Relaxed structures from a DFT study of these cases:
- bis(acetylacetonato)dicarbonylruthenium adsorbed on a full inhibitor layer of (dimethylamino)trimethylsilane (bound by SiMe3(NMe2) + H* → SiC3H9* + C2H7N; 2.8 per nm²) on amorphous SiO2 with 4.1 OH per nm²
- the reaction Ru(acac)2(CO)2 → Ru(acac)2(CO)* + CO (Ru(acac)2(CO)2 = bis(acetylacetonato)dicarbonylruthenium) at a full inhibitor layer of (dimethylamino)trimethylsilane (bound by SiMe3(NMe2) + H* → SiC3H9* + C2H7N; 2.8 per nm²) on amorphous SiO2 with 4.1 OH per nm²
- the reaction O-[C3H9Si]* + Ru(acac)2(CO)2 → O-Ru(acac)(CO)2* + [C3H9Si]acac (Ru(acac)2(CO)2 = bis(acetylacetonato)dicarbonylruthenium) at a full inhibitor layer of (dimethylamino)trimethylsilane (bound by SiMe3(NMe2) + H* → SiC3H9* + C2H7N; 2.8 per nm²) on amorphous SiO2 with 4.1 OH per nm²
- the reaction O-H* + Ru(acac)2(CO)2 → O-Ru(acac)(CO)2* + Hacac (Ru(acac)2(CO)2 = bis(acetylacetonato)dicarbonylruthenium) at a full inhibitor layer of (dimethylamino)trimethylsilane (bound by SiMe3(NMe2) + H* → SiC3H9* + C2H7N; 2.8 per nm²) on amorphous SiO2 with 4.1 OH per nm²
- bis(acetylacetonato)dicarbonylruthenium adsorbed on a full inhibitor layer of (dimethylamino)trimethylsilane (bound by SiMe3(NMe2) + H* → SiC3H9* + C2H7N; 2.8 per nm²), less one molecule per cell, on amorphous SiO2 with 4.1 OH per nm²
- the reaction O-H* + Ru(acac)2(CO)2 → O-Ru(acac)(CO)2* + Hacac (Ru(acac)2(CO)2 = bis(acetylacetonato)dicarbonylruthenium) at a full inhibitor layer of (dimethylamino)trimethylsilane (bound by SiMe3(NMe2) + H* → SiC3H9* + C2H7N; 2.8 per nm²), less one molecule per cell, on amorphous SiO2 with 4.1 OH per nm²
- the reaction Ru(acac)2(CO)2 → Ru(acac)2(CO)* + CO (Ru(acac)2(CO)2 = bis(acetylacetonato)dicarbonylruthenium) at a full inhibitor layer of (dimethylamino)trimethylsilane (bound by SiMe3(NMe2) + H* → SiC3H9* + C2H7N; 2.8 per nm²), less one molecule per cell, on amorphous SiO2 with 4.1 OH per nm²
- the reaction O-[C3H9Si]* + Ru(acac)2(CO)2 → O-Ru(acac)(CO)2* + [C3H9Si]acac (Ru(acac)2(CO)2 = bis(acetylacetonato)dicarbonylruthenium) at a full inhibitor layer of (dimethylamino)trimethylsilane (bound by SiMe3(NMe2) + H* → SiC3H9* + C2H7N; 2.8 per nm²), less one molecule per cell, on amorphous SiO2 with 4.1 OH per nm²

They can include metastable forms and reference structures, such as a clean host or a free molecule. Learned potentials proposed many of the starting structures, and made any amorphous part.

A slab (C24H58O66RuSi33), relaxed in r2SCAN+rVV10 with the first 34 atoms held:
182
Lattice="12.0481 0 0 -0.1842 12.0409 0 0 0 32.5" pbc="T T F"
H 6.495 8.504 6
H 1.397 2.37 6.221
H 5.891 4.253 6.189
H 11.44 11.547 6.236
O 0.269 11.591 6.618
O 0.771 2.226 6.933
O 8.161 3.645 7.092
H 10.633 4.226 7.212
Si 6.606 3.958 7.436
Si 6.571 8.685 7.449
Si 0.771 0.764 7.654
O 7.192 10.182 7.744
H 2.94 4.14 7.884
Si 9.444 3.98 8.027
O 5.941 2.668 8.148
O 7.549 7.546 8.092
O 5.076 8.57 8.086
O 2.237 0.405 8.21
O 6.488 5.182 8.481
O 9.145 0.083 8.704
O 11.695 0.874 8.784
O 9.067 5.368 8.81
O 3.884 10.753 8.875
O 9.703 2.679 8.951
Si 7.654 6.183 8.968
Si 7.948 10.878 9.001
Si 3.326 0.06 9.347
Si 10.2 1.178 9.301
Si 4.285 9.267 9.312
O 8.806 9.659 9.647
O 2.968 8.441 9.835
O 6.863 11.426 10.101
O 5.329 9.28 10.562
O 2.308 11.819 10.685
Si 2.998 4.302 9.33
O 2.997 5.897 9.468
O 4.469 1.165 9.664
Si 5.352 2.523 9.656
O 4.365 3.746 9.986
O 1.785 3.604 10.15
O 7.314 6.461 10.52
Si 2.846 7.024 10.585
O 6.545 2.659 10.75
O 10.341 1.107 10.909
Si 9.224 9.497 11.209
O 1.413 6.783 11.313
O 10.7 10.058 11.474
O 11.749 3.268 11.595
O 4.145 7.03 11.577
Si 1.318 3.323 11.679
O 9.033 7.982 11.71
Si 7.116 11.479 11.716
O 9.045 3.183 11.774
Si 10.455 2.366 11.939
Si 7.702 7.086 11.949
Si 4.986 8.393 11.911
Si 7.593 2.472 11.966
Si 2.018 0.307 12.13
O 7.887 0.888 12.053
O 8.218 10.385 12.093
O 2.003 1.937 12.211
O 0.331 11.86 12.389
O 6.426 7.958 12.526
O 1.758 4.573 12.648
Si 1.209 6.109 12.788
Si 11.403 10.653 12.804
O 5.921 11.202 12.778
O 3.998 9.245 12.862
O 8.043 5.97 13.049
O 2.788 11.638 13.237
O 0.228 9.394 13.328
O 10.695 1.844 13.44
O 7.028 2.87 13.432
O 11.781 6.047 13.459
O 1.963 7.218 13.726
Si 3.377 10.291 13.927
O 10.337 11.293 13.867
Si 1.145 8.511 14.331
Si 5.938 11.31 14.422
Si 10.173 0.738 14.497
Si 8.39 6.099 14.639
O 6.049 0.834 14.796
O 8.615 1.109 14.759
Si 7.226 1.936 14.76
H 4.183 3.071 14.817
O 9.761 6.955 14.814
H 6.689 7.521 14.839
O 2.277 9.535 14.847
H 4.826 4.717 14.874
Si 11.308 6.536 14.962
O 4.54 10.699 14.953
H 1.831 1.081 15.08
O 7.145 10.535 15.136
O 8.716 4.696 15.33
O 7.152 6.865 15.371
O 0.114 7.874 15.395
C 4.412 3.908 15.482
H 1.19 2.619 15.657
H 8.032 4.123 15.722
O 10.873 0.86 15.925
H 3.465 4.255 15.905
C 1.526 1.629 15.976
H 9.848 9.739 15.982
O 7.009 2.856 16.072
O 11.619 5.426 16.076
H -0.021 10.353 16.177
H 3.61 8.031 16.282
H 2.421 1.754 16.589
H 2.529 6.687 16.661
H 9.056 8.355 16.72
Si 7.568 10.318 16.75
Si 5.594 3.396 16.827
H 4.272 6.454 16.789
C 9.192 9.433 16.798
Si 0.18 0.69 16.855
C 3.47 7.175 16.938
H 1.512 10.784 16.912
C 0.435 10.927 16.984
H 6.148 8.332 17.167
H 8.777 0.492 17.312
H 4.623 1.142 17.271
H 6.568 5.611 17.342
H 5.252 9.835 17.412
H 7.024 0.532 17.516
C 6.216 9.347 17.564
C 7.727 11.953 17.632
H 1.256 3.537 17.741
H 9.822 3.636 17.721
Si 11.616 5.373 17.745
H 9.703 9.653 17.739
H 2.86 9.547 17.836
C 4.866 2.028 17.862
C 6.157 4.777 17.916
H 0.096 10.48 17.921
H 9.192 5.231 18.104
H 10.811 7.691 18.122
H 1.984 5.079 18.205
H 0.523 7.634 18.187
H 3.945 2.394 18.328
C 1.092 4.457 18.3
C 10.03 4.551 18.279
C 3.415 7.59 18.379
H 5.335 5.161 18.524
C 11.661 7.093 18.455
C 11.809 1.301 18.56
H 11.429 2.319 18.582
H 6.934 4.414 18.593
H 6.366 9.27 18.644
H 5.542 1.731 18.666
C 3.061 8.907 18.682
H 7.836 11.743 18.701
H 11.046 0.646 18.99
H 2.6 11.439 19.077
H 0.639 1.256 19.21
O 3.693 6.676 19.221
H 10.052 4.313 19.347
H 1.003 4.193 19.358
H 11.62 7.03 19.546
H 8.108 7.705 19.46
C 3.008 9.5 19.945
C 2.662 10.96 20.052
C 8.017 7.685 20.551
H 1.705 11.067 20.566
H 3.413 11.464 20.662
O 5.688 7.681 20.846
C 6.743 6.973 20.91
H 7.98 8.717 20.899
H 5.195 2.697 21.035
H 8.894 7.182 20.953
H 6.957 2.98 21.119
O 3.23 8.941 21.067
C 6.803 5.611 21.224
C 5.719 4.738 21.348
O 4.481 5.041 21.328
H 7.787 5.164 21.251
Ru 3.785 6.974 21.266
C 5.986 3.269 21.518
C 2.04 6.408 21.531
O 0.96 6.051 21.694
H 5.966 3.024 22.584
C 3.998 7.19 23.1
O 4.127 7.324 24.231

A slab (C24H58O66RuSi33), relaxed in r2SCAN+rVV10 with the first 34 atoms held:
182
Lattice="12.0481 0 0 -0.1842 12.0409 0 0 0 32.5" pbc="T T F"
H 6.495 8.504 6
H 1.397 2.37 6.221
H 5.891 4.253 6.189
H 11.44 11.547 6.236
O 0.269 11.591 6.618
O 0.771 2.226 6.933
O 8.161 3.645 7.092
H 10.633 4.226 7.212
Si 6.606 3.958 7.436
Si 6.571 8.685 7.449
Si 0.771 0.764 7.654
O 7.192 10.182 7.744
H 2.94 4.14 7.884
Si 9.444 3.98 8.027
O 5.941 2.668 8.148
O 7.549 7.546 8.092
O 5.076 8.57 8.086
O 2.237 0.405 8.21
O 6.488 5.182 8.481
O 9.145 0.083 8.704
O 11.695 0.874 8.784
O 9.067 5.368 8.81
O 3.884 10.753 8.875
O 9.703 2.679 8.951
Si 7.654 6.183 8.968
Si 7.948 10.878 9.001
Si 3.326 0.06 9.347
Si 10.2 1.178 9.301
Si 4.285 9.267 9.312
O 8.806 9.659 9.647
O 2.968 8.441 9.835
O 6.863 11.426 10.101
O 5.329 9.28 10.562
O 2.308 11.819 10.685
Si 2.997 4.303 9.329
O 2.996 5.898 9.468
O 4.469 1.165 9.664
Si 5.351 2.523 9.655
O 4.364 3.747 9.986
O 1.784 3.604 10.149
O 7.316 6.461 10.521
Si 2.845 7.024 10.586
O 6.545 2.661 10.748
O 10.341 1.108 10.909
Si 9.223 9.498 11.209
O 1.411 6.783 11.314
O 10.699 10.06 11.475
O 11.748 3.27 11.596
O 4.144 7.03 11.577
Si 1.318 3.323 11.679
O 9.033 7.984 11.712
Si 7.115 11.48 11.716
O 9.044 3.185 11.772
Si 10.454 2.368 11.939
Si 7.703 7.087 11.95
Si 4.986 8.393 11.911
Si 7.592 2.474 11.963
Si 2.018 0.308 12.13
O 7.886 0.89 12.052
O 8.217 10.386 12.093
O 2.003 1.938 12.209
O 0.33 11.863 12.389
O 6.425 7.956 12.526
O 1.758 4.573 12.647
Si 1.209 6.108 12.789
Si 11.401 10.657 12.805
O 5.921 11.204 12.778
O 3.999 9.247 12.86
O 8.047 5.972 13.05
O 2.786 11.64 13.239
O 0.227 9.399 13.33
O 10.691 1.849 13.441
O 7.022 2.874 13.427
O 11.782 6.044 13.465
O 1.962 7.219 13.725
Si 3.378 10.292 13.927
O 10.334 11.3 13.865
Si 1.145 8.512 14.33
Si 5.937 11.315 14.422
Si 10.164 0.742 14.496
Si 8.396 6.088 14.641
O 6.041 0.84 14.791
O 8.606 1.114 14.754
Si 7.217 1.941 14.756
H 4.197 3.147 14.778
O 9.764 6.948 14.824
O 2.281 9.532 14.845
H 4.862 4.782 14.881
H 6.689 7.501 14.86
H 1.747 1.248 15.008
Si 11.313 6.536 14.969
O 4.54 10.699 14.953
O 7.146 10.546 15.137
O 8.727 4.679 15.318
O 7.156 6.841 15.383
O 0.115 7.878 15.396
C 4.428 3.966 15.465
H 1.083 2.75 15.65
H 8.041 4.114 15.72
O 10.854 0.863 15.928
C 1.465 1.764 15.93
H 3.479 4.316 15.881
H 9.909 9.912 16.034
O 6.999 2.861 16.068
O 11.629 5.432 16.087
H 0.11 10.44 16.122
H 3.607 8.057 16.291
H 2.38 1.901 16.508
H 9.144 8.437 16.606
H 2.554 6.695 16.686
Si 7.581 10.337 16.749
Si 0.184 0.76 16.834
Si 5.582 3.409 16.815
H 4.301 6.499 16.813
C 9.232 9.508 16.787
H 1.606 10.926 16.899
C 0.521 11.019 16.949
C 3.485 7.205 16.956
H 4.558 1.165 17.194
H 6.245 8.294 17.2
H 8.724 0.537 17.315
H 6.579 5.597 17.392
H 5.279 9.762 17.381
H 6.97 0.526 17.523
C 6.26 9.323 17.565
C 7.692 11.972 17.636
H 9.809 3.671 17.727
C 4.814 2.031 17.81
H 1.268 3.579 17.786
Si 11.611 5.4 17.759
H 2.869 9.584 17.837
H 9.693 9.66 17.767
C 6.149 4.757 17.943
H 0.181 10.542 17.87
H 9.185 5.269 18.108
H 10.811 7.729 18.077
H 0.52 7.66 18.202
H 3.896 2.407 18.275
C 1.082 4.495 18.343
C 10.019 4.585 18.286
H 1.971 5.127 18.27
C 11.645 7.13 18.446
C 3.423 7.63 18.394
C 11.813 1.344 18.548
H 5.324 5.141 18.548
H 5.474 1.699 18.614
H 11.388 2.345 18.58
H 6.912 4.37 18.622
H 6.392 9.288 18.65
C 3.067 8.949 18.688
H 7.81 11.763 18.704
H 11.085 0.654 18.985
H 2.726 11.513 19.084
H 0.652 1.336 19.187
O 3.698 6.721 19.242
H 0.973 4.228 19.398
H 10.036 4.348 19.354
H 11.567 7.08 19.536
H 8.092 7.722 19.5
C 3.004 9.549 19.947
C 2.642 11.005 20.043
H 1.611 11.094 20.398
C 8 7.704 20.591
H 3.281 11.492 20.78
H 5.266 2.754 20.87
C 6.72 7.004 20.95
O 5.672 7.722 20.893
H 7.973 8.737 20.936
H 8.873 7.194 20.994
O 3.218 8.995 21.074
H 7.748 5.184 21.282
C 6.768 5.639 21.257
Ru 3.76 7.026 21.286
H 6.959 3.032 21.358
C 5.676 4.776 21.383
O 4.441 5.09 21.362
C 5.922 3.303 21.546
C 2.009 6.466 21.521
O 0.925 6.114 21.662
H 5.656 3.006 22.564
C 3.934 7.246 23.124
O 4.035 7.382 24.258

A slab (C24H58O66RuSi33), relaxed in r2SCAN+rVV10 with the first 34 atoms held:
182
Lattice="12.0481 0 0 -0.1842 12.0409 0 0 0 32.5" pbc="T T F"
H 6.495 8.504 6
H 1.397 2.37 6.221
H 5.891 4.253 6.189
H 11.44 11.547 6.236
O 0.269 11.591 6.618
O 0.771 2.226 6.933
O 8.161 3.645 7.092
H 10.633 4.226 7.212
Si 6.606 3.958 7.436
Si 6.571 8.685 7.449
Si 0.771 0.764 7.654
O 7.192 10.182 7.744
H 2.94 4.14 7.884
Si 9.444 3.98 8.027
O 5.941 2.668 8.148
O 7.549 7.546 8.092
O 5.076 8.57 8.086
O 2.237 0.405 8.21
O 6.488 5.182 8.481
O 9.145 0.083 8.704
O 11.695 0.874 8.784
O 9.067 5.368 8.81
O 3.884 10.753 8.875
O 9.703 2.679 8.951
Si 7.654 6.183 8.968
Si 7.948 10.878 9.001
Si 3.326 0.06 9.347
Si 10.2 1.178 9.301
Si 4.285 9.267 9.312
O 8.806 9.659 9.647
O 2.968 8.441 9.835
O 6.863 11.426 10.101
O 5.329 9.28 10.562
O 2.308 11.819 10.685
Si 2.998 4.302 9.329
O 2.997 5.898 9.468
O 4.469 1.165 9.664
Si 5.352 2.523 9.655
O 4.364 3.746 9.986
O 1.784 3.604 10.149
O 7.315 6.461 10.52
Si 2.846 7.024 10.585
O 6.545 2.66 10.748
O 10.341 1.108 10.909
Si 9.223 9.498 11.209
O 1.412 6.782 11.313
O 10.699 10.059 11.474
O 11.748 3.269 11.596
O 4.144 7.03 11.577
Si 1.318 3.323 11.679
O 9.033 7.983 11.711
Si 7.115 11.479 11.716
O 9.044 3.184 11.774
Si 10.454 2.367 11.939
Si 7.703 7.086 11.949
Si 4.986 8.393 11.911
Si 7.592 2.473 11.964
Si 2.018 0.307 12.13
O 7.886 0.889 12.052
O 8.217 10.385 12.093
O 2.003 1.938 12.21
O 0.33 11.862 12.388
O 6.425 7.956 12.527
O 1.758 4.573 12.647
Si 1.208 6.108 12.788
Si 11.401 10.656 12.804
O 5.921 11.203 12.778
O 3.998 9.246 12.861
O 8.046 5.969 13.047
O 2.786 11.639 13.239
O 0.227 9.397 13.329
O 10.692 1.847 13.441
O 7.023 2.872 13.429
O 11.781 6.045 13.46
O 1.962 7.218 13.725
Si 3.377 10.291 13.927
O 10.335 11.297 13.865
Si 1.144 8.511 14.33
Si 5.936 11.312 14.422
Si 10.166 0.74 14.496
Si 8.396 6.084 14.638
O 6.043 0.837 14.793
O 8.608 1.111 14.756
Si 7.22 1.939 14.758
H 4.194 3.119 14.791
O 9.762 6.946 14.82
O 2.279 9.532 14.845
H 4.85 4.759 14.878
H 6.685 7.492 14.855
H 1.786 1.176 15.042
Si 11.311 6.534 14.965
O 4.539 10.699 14.953
O 7.144 10.54 15.136
O 8.728 4.675 15.313
O 7.154 6.835 15.38
O 0.113 7.875 15.394
C 4.423 3.945 15.47
H 1.12 2.694 15.646
H 8.045 4.112 15.72
O 10.859 0.86 15.927
C 1.488 1.71 15.949
H 3.474 4.293 15.888
H 9.898 9.878 16.028
O 7.003 2.858 16.07
O 11.627 5.427 16.08
H 0.06 10.403 16.141
H 3.603 8.041 16.279
H 2.391 1.85 16.545
H 9.125 8.415 16.62
H 2.55 6.676 16.666
Si 7.576 10.327 16.748
Si 0.18 0.73 16.843
Si 5.586 3.402 16.819
H 4.297 6.482 16.797
C 9.222 9.487 16.789
C 3.479 7.187 16.941
H 1.57 10.869 16.901
C 0.487 10.98 16.961
H 4.573 1.157 17.211
H 6.215 8.298 17.174
H 8.732 0.521 17.316
H 6.582 5.595 17.383
H 5.273 9.776 17.403
H 6.978 0.521 17.515
C 6.251 9.318 17.563
C 7.695 11.962 17.634
H 9.816 3.647 17.719
C 4.83 2.025 17.823
H 1.26 3.559 17.768
Si 11.609 5.385 17.751
H 2.871 9.566 17.827
H 9.688 9.646 17.765
C 6.149 4.76 17.938
H 0.149 10.513 17.888
H 9.182 5.244 18.087
H 10.808 7.711 18.081
H 1.971 5.104 18.249
H 0.517 7.644 18.199
H 3.915 2.397 18.296
C 1.081 4.476 18.327
C 10.018 4.565 18.274
C 11.644 7.111 18.446
C 3.415 7.607 18.379
H 5.322 5.148 18.537
C 11.808 1.32 18.554
H 5.5 1.696 18.62
H 11.413 2.332 18.587
H 6.909 4.377 18.624
H 6.398 9.256 18.644
C 3.066 8.927 18.676
H 7.806 11.756 18.704
H 11.057 0.649 18.98
H 2.604 11.461 19.06
H 0.641 1.282 19.202
O 3.683 6.694 19.226
H 10.03 4.334 19.343
H 0.976 4.208 19.382
H 11.57 7.059 19.536
H 8.094 7.663 19.508
C 3.02 9.527 19.937
C 2.703 10.993 20.037
C 8.002 7.634 20.599
H 1.775 11.125 20.598
H 3.493 11.492 20.602
H 5.297 2.715 20.812
O 5.671 7.669 20.871
C 6.714 6.945 20.951
H 8.869 7.111 20.998
H 7.985 8.664 20.956
O 3.233 8.969 21.061
O 4.417 5.051 21.344
H 7.726 5.124 21.326
C 6.749 5.584 21.278
Ru 3.753 6.994 21.27
C 5.65 4.729 21.391
H 6.932 2.986 21.467
C 1.997 6.454 21.513
C 5.882 3.254 21.559
O 0.912 6.108 21.665
H 5.514 2.942 22.539
C 3.945 7.209 23.107
O 4.059 7.344 24.239

A slab (C12H44O60Si33), relaxed in r2SCAN+rVV10 with the first 34 atoms held:
149
Lattice="12.0481 0 0 -0.1842 12.0409 0 0 0 27.5" pbc="T T F"
H 6.495 8.504 6
H 1.397 2.37 6.221
H 5.891 4.253 6.189
H 11.44 11.547 6.235
O 0.269 11.591 6.618
O 0.771 2.226 6.933
O 8.161 3.645 7.092
H 10.633 4.226 7.212
Si 6.606 3.958 7.436
Si 6.571 8.685 7.449
Si 0.771 0.764 7.654
O 7.192 10.182 7.743
H 2.94 4.14 7.884
Si 9.444 3.98 8.027
O 5.941 2.668 8.148
O 7.549 7.546 8.092
O 5.076 8.57 8.086
O 2.237 0.405 8.21
O 6.488 5.182 8.481
O 9.145 0.083 8.704
O 11.695 0.874 8.784
O 9.067 5.368 8.81
O 3.884 10.753 8.875
O 9.703 2.679 8.951
Si 7.654 6.183 8.968
Si 7.948 10.878 9
Si 3.326 0.06 9.347
Si 10.2 1.178 9.301
Si 4.285 9.267 9.312
O 8.806 9.659 9.647
O 2.968 8.441 9.835
O 6.863 11.426 10.101
O 5.329 9.28 10.562
O 2.308 11.819 10.685
Si 3.015 4.305 9.332
O 3.024 5.898 9.475
O 4.474 1.162 9.665
Si 5.362 2.515 9.658
O 4.379 3.74 9.993
O 1.797 3.616 10.156
O 7.349 6.454 10.533
Si 2.852 7.027 10.589
O 6.571 2.641 10.745
O 10.339 1.077 10.904
Si 9.207 9.499 11.213
O 1.41 6.777 11.301
O 10.678 10.084 11.446
O 11.77 3.232 11.603
O 4.133 7.043 11.597
Si 1.341 3.326 11.686
O 9.048 7.987 11.732
Si 7.102 11.482 11.712
O 9.082 3.157 11.824
Si 10.495 2.308 11.943
Si 4.993 8.4 11.925
Si 7.605 2.448 11.972
Si 7.714 7.091 11.974
Si 2.012 0.317 12.125
O 7.923 0.874 12.063
O 8.174 10.363 12.094
O 2.038 1.949 12.213
O 0.301 11.921 12.351
O 6.431 7.953 12.515
O 1.752 4.583 12.655
O 5.864 11.288 12.733
Si 1.201 6.119 12.78
Si 11.396 10.689 12.76
O 4.016 9.264 12.881
O 8.075 5.988 13.077
O 0.288 9.459 13.236
O 2.749 11.636 13.243
O 10.708 1.804 13.45
O 7.046 2.883 13.427
O 11.769 6.055 13.452
H 9.404 3.807 13.616
O 1.933 7.241 13.72
O 10.304 11.279 13.821
Si 3.373 10.307 13.941
Si 1.132 8.562 14.285
Si 5.915 11.374 14.38
Si 10.161 0.702 14.509
O 9.374 4.17 14.508
Si 8.658 5.628 14.55
H 4.124 2.972 14.664
O 6.078 0.885 14.801
O 8.63 1.157 14.821
Si 7.247 2.001 14.802
H 4.725 4.628 14.842
O 2.271 9.548 14.858
O 4.525 10.779 14.949
Si 11.392 6.523 14.993
O 9.793 6.699 15.016
O 7.14 10.555 14.99
H 1.726 1.268 15.145
O 0.021 7.989 15.305
C 4.29 3.781 15.38
O 7.495 5.627 15.662
H 9.56 8.96 15.689
H 1.018 2.764 15.766
H 3.312 4.089 15.756
O 10.894 0.721 15.917
H 7.324 4.719 15.962
H 6.408 7.736 15.996
C 1.417 1.788 16.058
O 6.931 2.936 16.088
O -0.029 5.552 16.119
H 2.912 6.456 16.21
H 0.377 10.428 16.436
Si 7.444 9.935 16.513
C 9.243 9.513 16.572
H 9.843 10.424 16.632
H 2.319 1.943 16.65
Si 5.41 3.261 16.772
C 6.311 8.487 16.781
H 5.27 8.82 16.814
Si 0.133 0.777 16.942
H 2.278 7.948 16.909
H 4.56 0.932 17.062
C 2.414 6.88 17.085
C 0.561 11.088 17.284
H 9.464 8.899 17.449
H 5.848 5.603 17.517
Si 0.81 6.017 17.5
H 1.636 11.073 17.482
H 7.768 0.15 17.553
C 4.789 1.781 17.708
H 6.538 7.991 17.729
C 7.078 11.249 17.783
H 1.779 3.763 17.915
H 3.103 6.779 17.928
H 6.008 11.443 17.859
C 5.66 4.642 17.994
H 11.611 8.093 17.995
H 0.051 10.653 18.147
H 3.882 2.056 18.254
H 10.997 2.448 18.331
H 5.527 1.465 18.448
C 11.501 1.498 18.515
C 1.212 4.497 18.488
C 11.76 7.139 18.503
H 4.755 4.736 18.601
H 6.489 4.426 18.673
H 10.78 6.686 18.674
H 7.423 10.92 18.768
H 10.759 0.802 18.916
H 0.318 4.008 18.871
H 0.216 1.649 19.281
H 1.82 4.795 19.347
H 0.161 7.344 19.478

A slab (C12H44O60Si33), relaxed in r2SCAN+rVV10 with the first 34 atoms held:
149
Lattice="12.0481 0 0 -0.1842 12.0409 0 0 0 27.5" pbc="T T F"
H 6.495 8.504 6
H 1.397 2.37 6.221
H 5.891 4.253 6.189
H 11.44 11.547 6.235
O 0.269 11.591 6.618
O 0.771 2.226 6.933
O 8.161 3.645 7.092
H 10.633 4.226 7.212
Si 6.606 3.958 7.436
Si 6.571 8.685 7.449
Si 0.771 0.764 7.654
O 7.192 10.182 7.743
H 2.94 4.14 7.884
Si 9.444 3.98 8.027
O 5.941 2.668 8.148
O 7.549 7.546 8.092
O 5.076 8.57 8.086
O 2.237 0.405 8.21
O 6.488 5.182 8.481
O 9.145 0.083 8.704
O 11.695 0.874 8.784
O 9.067 5.368 8.81
O 3.884 10.753 8.875
O 9.703 2.679 8.951
Si 7.654 6.183 8.968
Si 7.948 10.878 9
Si 3.326 0.06 9.347
Si 10.2 1.178 9.301
Si 4.285 9.267 9.312
O 8.806 9.659 9.647
O 2.968 8.441 9.835
O 6.863 11.426 10.101
O 5.329 9.28 10.562
O 2.308 11.819 10.685
Si 3.019 4.299 9.33
O 3.036 5.894 9.46
O 4.474 1.16 9.663
Si 5.363 2.512 9.658
O 4.382 3.738 9.994
O 1.802 3.605 10.151
O 7.317 6.464 10.519
Si 2.859 7.021 10.575
O 6.57 2.633 10.747
O 10.334 1.075 10.905
Si 9.195 9.493 11.222
O 1.413 6.765 11.271
O 10.661 10.064 11.517
O 11.761 3.228 11.582
O 4.136 7.038 11.587
Si 1.332 3.31 11.677
O 9.027 7.974 11.723
Si 7.094 11.484 11.715
O 9.074 3.157 11.825
Si 10.488 2.31 11.941
Si 4.985 8.399 11.921
Si 7.599 2.444 11.978
Si 7.684 7.094 11.957
Si 1.996 0.293 12.128
O 7.924 0.872 12.07
O 8.158 10.356 12.098
O 2.012 1.926 12.212
O 0.292 11.879 12.364
O 6.421 7.965 12.516
O 1.741 4.57 12.643
Si 1.194 6.109 12.747
O 5.855 11.303 12.739
Si 11.378 10.675 12.831
O 4.013 9.26 12.877
O 8.002 5.955 13.033
O 2.723 11.6 13.247
O 7.033 2.88 13.43
O 11.744 6.071 13.371
O 0.234 9.439 13.36
O 10.708 1.825 13.453
H 9.378 3.85 13.589
O 1.934 7.214 13.695
O 10.319 11.317 13.901
Si 3.364 10.281 13.95
Si 1.135 8.502 14.332
Si 5.903 11.383 14.386
O 9.336 4.212 14.483
Si 8.616 5.668 14.503
Si 10.172 0.759 14.553
O 6.076 0.892 14.822
Si 7.236 2.018 14.816
H 4.076 3.169 14.776
O 8.633 1.193 14.851
Si 11.323 6.481 14.911
O 9.736 6.791 14.876
O 2.299 9.479 14.872
O 4.511 10.784 14.95
H 1.805 1.133 14.98
H 4.758 4.79 14.975
O 7.125 10.559 15.001
O 0.076 7.842 15.361
C 4.304 3.949 15.507
H 1.172 2.635 15.653
O 7.497 5.683 15.662
C 1.546 1.64 15.914
H 3.356 4.292 15.928
H 7.291 4.77 15.923
H 9.564 8.899 15.919
O 10.907 0.868 15.967
O 11.729 5.331 15.95
O 6.925 2.971 16.089
H 0.161 10.368 16.059
H 6.476 7.757 16.167
H 2.472 1.758 16.476
H 9.818 10.55 16.49
C 9.241 9.639 16.65
Si 7.437 10.016 16.552
Si 0.256 0.672 16.838
Si 5.447 3.335 16.841
C 6.338 8.558 16.894
H 5.289 8.863 16.878
C 0.463 10.899 16.96
H 4.563 1.015 17.1
H 1.529 10.72 17.116
H 10.155 3.068 17.188
H 7.76 0.263 17.524
H 9.146 4.479 17.488
Si 11.485 5.145 17.586
H 9.493 9.267 17.646
H 6.07 5.615 17.661
C 4.778 1.862 17.752
H 1.465 3.706 17.794
C 10.061 3.966 17.8
H -0.084 10.446 17.789
C 7.048 11.376 17.764
H 5.979 11.586 17.795
H 10.042 7.11 17.935
H 6.553 8.142 17.882
C 5.813 4.652 18.103
H 1.802 5.406 18.138
H 11.738 7.562 18.143
H 3.852 2.156 18.256
C 1.077 4.6 18.286
C 11.002 6.78 18.338
H 5.479 1.539 18.524
C 12.022 1.25 18.583
H 11.844 2.315 18.694
H 4.928 4.794 18.729
H 9.926 3.665 18.841
H 6.633 4.345 18.758
H 7.351 11.072 18.77
H 11.164 0.717 19.004
H 0.848 0.987 19.186
H 1.019 4.398 19.358
H 10.889 6.68 19.421
